Relaxed crystal structures

BiAuOI2 (Cmme), relaxed in r2SCAN+rVV10:
{"group": "Cmme", "cell": {"a": 5.754, "b": 5.686, "c": 16.601}, "sites": [["O", "4a", 0.25, 0, 0], ["Bi", "4g", 0, 0.25, 0.072], ["I", "4g", 0, 0.25, 0.818], ["I", "4g", 0, 0.25, 0.3647], ["Au", "4d", 0, 0, 0.5]]}

Pb2BiO2I3 (P4mm), relaxed in r2SCAN+rVV10:
{"group": "P4mm", "cell": {"a": 4.015, "c": 13.705}, "sites": [["O", "2c", 0.5, 0, 0], ["Bi", "1a", 0, 0, 0.9157], ["I", "1b", 0.5, 0.5, 0.7741], ["Pb", "1b", 0.5, 0.5, 0.0891], ["I", "1a", 0, 0, 0.285], ["Pb", "1b", 0.5, 0.5, 0.4347], ["I", "1a", 0, 0, 0.5629]]}

AgBiI4 (P2/m), relaxed in r2SCAN+rVV10:
{"group": "P2/m", "cell": {"a": 7.538, "b": 4.329, "c": 7.404, "beta": 110.13}, "sites": [["Bi", "1a", 0, 0, 0], ["Ag", "1e", 0.5, 0.5, 0], ["I", "2m", 0.7422, 0, 0.2424], ["I", "2n", 0.2486, 0.5, 0.2714]]}

LuBiO2I2 (P4mm), relaxed in r2SCAN+rVV10:
{"group": "P4mm", "cell": {"a": 3.91, "c": 9.236}, "sites": [["O", "2c", 0.5, 0, 0], ["Lu", "1b", 0.5, 0.5, 0.113], ["I", "1a", 0, 0, 0.3124], ["Bi", "1a", 0, 0, 0.8651], ["I", "1b", 0.5, 0.5, 0.6596]]}
